Relaxed structures: amorphous Hf72Al28 oxynitride with 50% N

A learned potential made each cell by melting and quenching, and DFT then relaxed it at 0 K.

A cell of the glass, with its volume free (Al11Hf28N29O29), relaxed in r2SCAN+rVV10:
97
Lattice="10.6624 0 0 0 10.6624 0 0 0 10.6624" pbc="T T T"
O 6.171 7.06 0.111
Hf 4.265 8.649 0.076
Hf 4.199 3.042 0.511
Al 0.991 9.517 0.481
N 2.808 10.189 0.494
O 8.665 1.581 0.642
N 0.089 3.785 0.586
Al 1.962 6.44 0.819
Hf 8.808 3.644 0.963
O 0.667 7.622 0.966
O 7.924 9.158 1.116
N 3.567 7.131 1.248
Hf 6.481 10.651 1.425
N 5.176 1.644 1.626
Hf 6.693 5.725 1.605
Hf 9.391 7.898 1.651
N 4.946 4.483 1.782
O 8.733 5.875 1.894
N 10.521 9.824 2.021
O 2.604 2.331 2.07
O 1.959 5.291 2.184
N 4.997 9.548 2.155
Hf 3.539 0.4 2.259
Hf 9.351 0.891 2.467
Hf 1.05 3.545 2.534
O 7.341 3.871 2.549
Hf 3.819 5.891 2.839
O 9.679 3.003 2.856
O 5.901 6.872 3.026
N 7.517 0.594 3.161
Hf 5.648 2.918 3.28
Al 5.181 8.405 3.545
O 8.846 7.955 3.626
O 2.465 10.095 3.618
Al 0.686 9.976 3.669
O 10.614 0.861 4.135
O 3.691 7.533 4.094
O 4.735 1.133 4.439
O 4.397 4.248 4.412
Hf 8.493 4.223 4.395
N 1.265 4.046 4.551
Al 7.473 7.655 4.76
Al 2.593 8.689 4.755
Hf 6.718 0.412 5.013
N 6.89 2.953 4.979
Al 10.02 7.712 5.004
N 0.814 8.695 4.969
N 6.171 8.932 4.999
O 9.914 5.955 5.081
N 7.265 5.797 5.229
Hf 2.858 3.374 5.583
O 2.01 1.536 5.86
O 8.476 0.533 5.973
N 9.502 3.431 6.006
Hf 10.549 1.561 6.126
Hf 5.865 4.305 6.126
N 8.746 8.136 6.25
N 3.369 9.245 6.273
Hf 0.445 4.98 6.36
Hf 3.774 0.615 6.458
N 4.508 2.675 6.836
O 4.635 6.149 6.779
O 5.7 0.037 7.049
Hf 8.245 6.25 7.039
Hf 5.091 8.121 7.04
Al 8.941 9.784 6.989
N 2.234 4.261 7.344
N 1.211 7.006 7.353
N 10.616 10.506 7.37
Hf 1.562 9.166 7.483
N 7.13 4.549 7.744
Al 8.826 3.508 7.814
N 6.823 7.344 8.146
O 2.756 0.209 8.232
N 10.504 2.469 8.205
N 9.851 5.219 8.171
Hf 2.96 6.147 8.178
Al 3.843 3.154 8.454
Hf 6.434 0.848 8.736
O 7.997 2.157 8.715
N 8.187 10.135 8.654
N 3.941 7.926 8.766
Hf 9.677 0.887 9.174
Hf 6.142 5.606 9.188
Hf 0.119 6.88 9.187
O 4.318 4.728 9.262
Hf 0.935 3.759 9.391
O 0.927 8.804 9.417
O 5.191 2.282 9.531
Al 2.268 0.791 9.826
N 2.614 2.606 9.795
N 1.683 5.754 9.826
Hf 7.434 8.589 9.753
N 5.894 10.046 10.126
O 9.095 7.481 10.228
O 0.574 0.522 10.371
O 7.312 4.623 10.555

A cell of the glass, with its volume free (Al11Hf28N29O29), relaxed in r2SCAN+rVV10:
97
Lattice="10.6302 0 0 0 10.6302 0 0 0 10.6302" pbc="T T T"
O 0.459 6.097 0.009
N 2.296 10.147 0.032
N 3.186 4.831 0.075
Hf 9.126 7.381 0.247
Al 10.38 1.424 0.329
N 0.484 3.103 0.536
O 6.362 3.621 0.499
N 3.846 2.036 0.561
Hf 4.248 6.674 0.605
Al 6.935 5.271 0.807
N 6.365 0.551 0.894
N 8.741 2.014 1.005
N 8.755 5.346 1.064
N 4.955 8.649 1.064
Hf 3.939 10.521 1.237
Hf 1.049 9.27 1.299
Hf 2.424 3.379 1.368
N 7.886 8.709 1.466
O 10.301 0.063 1.562
Al 0.982 6.165 1.706
O 2.457 7.16 1.696
Hf 5.427 2.407 2.024
O 5.835 5.99 1.979
O 10.422 7.491 2.12
Hf 9.754 3.558 2.237
Hf 8.193 0.268 2.294
O 4.325 3.951 2.547
N 0.903 4.66 2.686
Hf 6.248 8.129 2.721
N 2.631 9.624 2.677
O 2.139 2.102 2.995
N 4.574 0.923 3.119
Al 2.913 7.916 3.349
O 7.152 1.958 3.368
O 4.483 7.135 3.591
O 8.666 4.699 3.686
Al 4.716 5.255 3.69
Hf 9.121 6.634 3.657
O 6.579 9.826 3.746
N 10.003 2.346 3.876
Hf 2.786 0.543 4.108
O 8.976 10.247 4.128
N 7.347 7.331 4.296
Hf 1.465 3.514 4.382
O 3.16 4.663 4.583
Hf 5.865 0.784 4.796
N 1.977 7.393 4.775
O 1.14 10.035 4.807
Hf 8.418 3.165 4.962
O 5.86 5.08 5.019
Hf 10.319 0.699 5.244
N 9.772 7.27 5.462
Hf 8.105 8.932 5.593
N 1.612 1.771 5.733
Al 6.132 6.67 5.705
N 4.132 0.339 5.793
O 6.736 2.417 5.885
N 0.724 4.507 5.974
Hf 2.608 5.934 6.033
Hf 0.78 8.42 6.038
O 6.848 10.376 6.385
O 9.56 2.138 6.536
O 8.421 4.574 6.469
N 4.478 7.106 6.611
N 9.733 9.752 6.729
Al 2.827 0.895 6.869
O 7.238 7.481 6.923
Hf 10.106 5.746 7.009
Hf 0.705 2.777 7.415
Hf 6.904 3.618 7.52
N 1.284 6.961 7.476
O 2.157 9.948 7.647
Al 6.151 0.379 7.912
N 3.33 4.645 7.892
Hf 3.799 8.637 7.908
O 6.223 5.395 8.099
Al 4.568 5.962 8.073
N 2.511 1.861 8.399
N 5.735 2.178 8.531
N 0.414 4.463 8.513
Al 7.342 6.837 8.591
Hf 9.446 9.935 8.712
N 5.217 9.708 8.789
O 8.962 6.125 8.91
O 7.684 0.323 8.999
O 8.268 3.362 9.001
Al 1.753 0.343 9.175
N 10.619 0.908 9.194
Hf 1.959 5.735 9.162
Hf 3.926 3.029 9.265
N 3.721 7.143 9.306
O 8.017 8.413 9.331
Hf 9.749 4.367 10.013
Hf 7.249 1.967 10.228
O 10.451 8.751 10.175
O 6.526 6.597 10.257
Hf 6.48 9.358 10.46

A cell of the glass, with its volume free (Al11Hf28N29O29), relaxed in r2SCAN+rVV10:
97
Lattice="10.5982 0 0 0 10.5982 0 0 0 10.5982" pbc="T T T"
Hf 9.228 3.08 0.05
Hf 9.617 6.277 0.26
O 0.985 7.425 0.253
O 7.837 9.046 0.307
Al 1.156 9.204 0.492
Hf 6.369 4.839 0.587
Hf 8.903 0.031 0.93
O 3.029 9.204 0.877
N 4.78 3.494 1.012
O 10.181 4.495 1.229
Hf 6.274 7.897 1.196
Hf 6.193 1.705 1.424
N 7.686 6.345 1.369
Hf 2.864 6.645 1.43
O 10.098 1.818 1.464
O 4.867 6.385 1.478
N 2.332 1.434 1.628
O 7.509 3.344 1.645
N 0.093 9.869 1.846
O 2.11 4.948 2.065
O 10.208 6.741 2.437
N 7.729 0.635 2.489
O 5.668 9.319 2.453
Al 0.729 0.954 2.551
Hf 3.438 3.019 2.593
Hf 3.575 10.3 2.668
Al 0.365 5.017 2.828
O 1.981 7.779 2.93
N 4.784 1.374 3.002
Hf 8.256 6.366 3.32
Hf 0.057 8.514 3.304
Hf 8.713 2.522 3.377
O 8.49 8.526 3.505
Al 7.103 9.818 3.512
O 1.811 10.565 3.707
N 9.294 4.586 3.825
O 1.893 3.015 3.967
O 6.477 6.572 4.033
O 10.354 1.464 4.055
O 3.533 6.025 4.299
O 3.774 9.101 4.325
N 4.461 3.714 4.559
O 0.98 5.499 4.589
N 7.389 2.405 4.806
Hf 5.369 1.926 4.958
Hf 2.638 7.602 4.991
N 6.429 10.244 5.149
O 0.59 8.372 5.236
Hf 1.511 1.231 5.339
Hf 5.328 5.698 5.345
Hf 2.588 4.373 5.383
Al 10.038 5.13 5.46
N 3.655 0.766 5.883
O 9.287 6.637 6.144
Hf 4.775 9.579 6.123
N 4.351 7.517 6.299
Al 8.02 3.072 6.403
N 1.897 2.883 6.596
N 6.882 4.585 6.631
Al 9.99 8.239 6.609
Al 7.49 10.484 6.593
N 9.591 4.053 6.887
N 0.804 0.235 6.954
O 4.166 5.016 7.015
O 1.659 5.609 7.148
N 8.737 9.388 7.321
N 8.062 1.467 7.404
Hf 3.358 1.879 7.694
N 5.31 2.374 7.662
Al 5.532 4.133 7.748
O 6.658 6.998 7.701
Hf 8.306 5.615 7.831
O 0.635 8.228 7.828
N 5.95 10.03 7.977
Hf 0.77 3.811 8.069
Hf 9.872 0.551 8.198
Al 1.662 9.706 8.251
Hf 4.656 6.83 8.356
N 3.057 8.324 8.601
Hf 6.511 1.234 8.801
Hf 1.509 6.762 8.799
Hf 7.48 8.456 8.847
N 2.87 0.412 9.009
N 8.943 7.123 9.147
N 10.497 2.338 9.234
N 2.574 3.166 9.31
N 5.397 4.956 9.364
O 0.222 5.276 9.407
Hf 4.275 9.642 9.695
O 8.138 4.618 9.822
N 0.448 10.253 9.758
N 5.564 7.998 9.922
O 3.066 5.936 10.032
Al 3.818 4.226 10.098
Hf 1.65 1.571 10.262
N 7.906 1.446 10.368
O 5.322 0.62 10.569

A cell of the glass, with its volume free (Al11Hf28N29O29), relaxed in r2SCAN+rVV10:
97
Lattice="10.5787 0 0 0 10.5787 0 0 0 10.5787" pbc="T T T"
O 1.207 3.273 0.001
O 3.862 4.619 0.084
O 3.666 0.403 0.232
O 1.677 6.305 0.244
Hf 9.054 7.526 0.559
Hf 7.55 4.785 0.906
N 0.297 0.935 1.026
O 6.079 10.138 1.024
N 4.075 7.543 1.124
N 7.78 2.767 1.264
N 8.81 9.561 1.304
Hf 6.006 1.653 1.391
O 1.911 9.319 1.364
Al 1.019 2.545 1.613
Hf 4.036 9.53 1.668
Al 4.23 4.423 1.792
O 5.754 5.447 1.8
O 0.008 7.68 1.878
Hf 2.023 7.046 1.993
O 8.376 6.292 2.17
Hf 0.068 9.839 2.226
O 4.8 2.897 2.398
O 10.492 3.194 2.841
N 3.227 5.496 2.845
Hf 7.325 9.6 2.831
O 2.242 2.395 2.9
O 4.02 0.442 3.046
Hf 8.713 2.301 2.979
Hf 4.879 6.87 3.062
N 5.516 8.801 3.234
N 7.221 0.916 3.41
Hf 9.66 7.002 3.665
O 3.102 8.343 3.674
O 10.06 0.709 3.829
Al 3.837 2.131 3.754
N 0.951 6.33 4.1
O 0.325 8.917 4.081
Al 2.46 5.009 4.439
N 8.388 8.645 4.36
O 7.898 3.342 4.454
Hf 0.941 2.151 4.625
Hf 4.305 9.838 4.764
O 3.76 3.639 4.938
O 5.215 1.512 4.989
O 8.608 5.938 5.031
O 5.345 6.548 4.988
Al 9.52 9.993 5.028
Al 6.999 1.762 5.16
O 1.197 3.987 5.236
N 2.564 1.134 5.398
Hf 1.684 7.954 5.365
Hf 7.13 7.438 5.642
O 2.811 6.12 5.833
O 5.898 9.176 5.887
Al 7.988 4.502 5.983
O 8.239 0.513 6.132
O 0.097 9.753 6.34
O 0.013 1.889 6.43
N 3.105 9.229 6.398
Hf 0.434 5.372 6.548
Hf 4.023 2.243 6.586
O 7.535 2.832 6.683
Hf 4.566 5.646 6.802
N 6.697 5.538 6.883
N 0.583 7.324 7.041
Hf 1.677 0.202 7.153
Al 9.032 1.873 7.237
N 7.923 8.035 7.406
N 9.271 4.817 7.467
Hf 6.672 10.118 7.491
N 5.602 1.31 7.559
N 4.395 3.868 7.822
Al 3.799 8.69 8.094
Hf 9.711 8.974 8.052
N 1.381 4.822 8.311
N 4.053 6.857 8.418
N 2.84 1.523 8.469
Hf 7.891 6.165 8.477
Hf 6.4 3.152 8.575
N 0.081 0.269 8.816
N 2.173 9.108 8.9
N 5.211 9.576 8.926
N 8.776 2.476 8.995
Hf 1.495 7.091 8.991
N 8.003 10.056 9.134
Al 4.58 0.83 9.213
Hf 2.791 3.643 9.228
Hf 10.135 4.067 9.29
N 10.203 7.789 9.544
N 6.514 4.989 9.685
Hf 9.233 0.793 10.135
N 5.576 2.136 10.106
Al 6.622 9.29 10.114
Hf 1.757 0.068 10.17
Hf 4.955 6.369 10.215
N 9.09 5.435 10.286
O 6.966 7.543 10.339

A cell of the glass, with its volume free (Al11Hf28N29O29), relaxed in r2SCAN+rVV10:
97
Lattice="10.6817 0 0 0 10.6817 0 0 0 10.6817" pbc="T T T"
Hf 1.267 0.241 0.035
N 6.876 7.512 0.047
O 2.031 6.282 0.219
N 5.191 5.469 0.445
O 7.81 2.676 0.652
O 9.868 5.596 0.725
Al 3.888 8.84 0.658
N 10.19 0.715 1.031
O 5.298 2.313 1.061
O 2.749 1.45 1.199
O 2.36 9.574 1.271
Al 6.097 6.89 1.545
O 7.201 10.557 1.474
O 1.314 4.312 1.564
Hf 3.411 5.952 1.638
Al 6.805 1.62 1.713
Hf 9.126 9.736 1.717
N 4.476 7.768 2.036
Al 10.272 4.612 2.132
O 10.26 8.205 2.097
Hf 2.434 2.997 2.704
Al 10.239 1.418 2.78
O 9.835 3.101 2.888
N 3.904 4.484 3.05
Hf 2.634 10.621 3.034
O 2.085 6.583 3.134
N 6.965 7.3 3.077
N 6.783 2.226 3.391
N 1.218 1.248 3.471
N 9.246 0.051 3.624
N 9.753 5.599 3.601
Hf 0.264 7.277 3.682
N 3.742 1.796 4.022
Hf 5.412 8.334 4.09
O 1.168 9.164 4.138
Hf 5.362 3.392 4.201
N 1.506 3.78 4.454
Hf 8.07 6.463 4.537
N 3.71 9.723 4.524
Hf 7.664 0.902 4.645
Hf 2.712 5.425 4.741
O 6.217 10.142 4.663
Al 10.279 9.814 4.897
Hf 10.145 3.975 5.019
O 6.559 4.994 4.952
N 9.372 8.104 5.208
O 8.952 2.385 5.319
N 4.145 7.103 5.296
Hf 1.691 1.879 5.484
Hf 4.546 0.663 5.553
Hf 2.544 8.403 5.584
N 1.277 6.706 5.719
O 4.207 4.475 5.794
O 6.676 7.497 5.845
Al 5.445 5.967 6.033
O 5.922 2.222 6.068
N 0.405 0.183 6.178
N 9.176 5.296 6.305
N 8.009 0.133 6.677
N 0.45 2.985 6.782
N 3.178 1.824 6.861
Hf 9.673 1.49 7.024
Hf 7.949 8.751 6.967
Hf 10.376 6.815 7.078
O 2.337 9.298 7.352
O 5.151 10.646 7.436
Hf 4.304 3.46 7.595
O 9.947 8.798 7.68
Hf 7.83 4.778 7.774
N 5.761 5.324 7.791
Al 0.595 9.954 7.906
Hf 6.737 1.338 7.974
O 8.347 6.902 8.147
N 8.272 2.758 8.226
Hf 1.477 2.618 8.52
O 6.349 8.644 8.46
O 2.838 4.101 8.674
Hf 3.831 9.903 8.671
N 0.085 0.865 8.877
N 0.299 6.488 9.059
N 5.308 2.467 9.156
Hf 5.513 6.799 9.321
O 2.81 0.968 9.433
O 7.703 0.487 9.497
Al 1.811 7.496 9.625
N 3.712 7.924 9.589
O 1.28 9.238 9.57
O 7.743 5.063 9.794
N 0.21 3.386 9.935
Hf 9.353 2.062 10.061
Hf 8.912 6.897 10.137
Hf 6.839 9.563 10.309
Al 0.689 5.117 10.442
Hf 6.239 3.76 10.499
O 8.918 8.927 10.524
N 4.807 10.278 10.549
Al 4.221 1.412 10.637

A cell of the glass, with its volume free (Al11Hf28N29O29), relaxed in r2SCAN+rVV10:
97
Lattice="10.6954 0 0 0 10.6954 0 0 0 10.6954" pbc="T T T"
Hf 2.875 4.602 0.019
Al 8.449 0.381 0.108
Hf 5.127 1.531 0.114
O 9.668 9.248 0.113
Al 6.231 9.088 0.241
N 4.691 10.143 0.272
Hf 5.806 5.683 0.398
Hf 0.071 2.577 0.491
Al 7.776 3.523 0.601
N 1.572 1.156 0.766
N 7.069 1.739 0.759
N 1.481 3.878 1.54
N 4.223 4.847 1.463
Hf 3.241 8.927 1.471
O 7.434 8.76 1.605
O 4.22 2.186 1.815
N 9.518 6.959 1.83
O 8.823 0.25 1.933
O 9.37 2.959 1.933
N 7.063 4.793 1.879
N 4.84 7.682 1.932
O 0.9 9.449 1.871
Al 2.418 2.222 2.013
Hf 0.677 5.857 1.999
Hf 9.575 9.077 2.327
O 2.299 6.947 2.415
Al 7.338 1.08 2.524
Al 3.916 6.233 2.661
O 3.335 10.385 2.848
Hf 5.26 3.688 2.982
Hf 8.323 5.71 3.261
O 6.29 10.522 3.277
Hf 6.093 8.467 3.367
N 1.378 1.85 3.512
O 6.754 2.323 3.627
Hf 10.413 2.992 3.735
N 10.285 5.093 3.736
Hf 1.492 10.479 3.678
N 4.66 5.345 4.071
N 10.125 9.573 4.243
O 4.15 2.483 4.336
N 7.285 7.14 4.394
Hf 4.657 0.242 4.63
O 1.895 8.76 4.599
O 9.183 1.701 4.741
O 7.616 4.436 4.754
N 4.799 8.905 4.906
Al 0.359 8.18 5.343
Hf 2.495 2.43 5.422
O 1.499 6.65 5.442
N 2.658 0.373 5.531
O 0.8 3.55 5.483
Hf 7.384 2.501 5.632
Hf 5.982 5.475 5.649
O 9.671 7.113 5.84
Hf 3.279 7.794 5.759
Hf 0.085 5.342 5.962
Hf 9.536 10.677 5.959
Al 8.004 7.626 6.058
N 5.837 1.061 6.177
O 7.969 9.373 6.508
O 4.398 6.389 6.704
O 0.256 9.361 6.747
O 0.354 1.143 6.9
N 6.254 3.764 6.907
Al 1.692 10.412 6.988
N 3.274 2.834 7.235
N 7.026 6.539 7.207
N 8.315 1.279 7.273
Al 5.021 2.407 7.32
N 9.508 4.148 7.415
N 2.794 8.699 7.564
Hf 6.795 10.642 7.699
O 1.03 5.973 7.801
O 5.415 9.136 8.149
Hf 9.89 2.207 8.161
Hf 7.684 4.832 8.288
Hf 5.411 7.166 8.337
O 2.137 0.513 8.664
O 5.161 1.121 8.727
Al 2.476 2.319 8.73
Hf 3.729 9.947 9.026
Hf 2.21 7.15 9.063
Hf 10.558 5.132 9.179
N 8.977 6.298 9.224
O 0.996 3.187 9.263
N 3.922 6.174 9.587
O 7.298 10.147 9.804
N 9.942 1.034 9.926
N 6.569 4.235 9.914
O 3.555 2.794 10.054
O 9.238 3.65 10.12
N 6.521 7.422 10.159
N 2.355 8.898 10.247
Hf 0.777 10.318 10.539
N 1.17 6.011 10.552
Hf 8.594 7.522 10.678
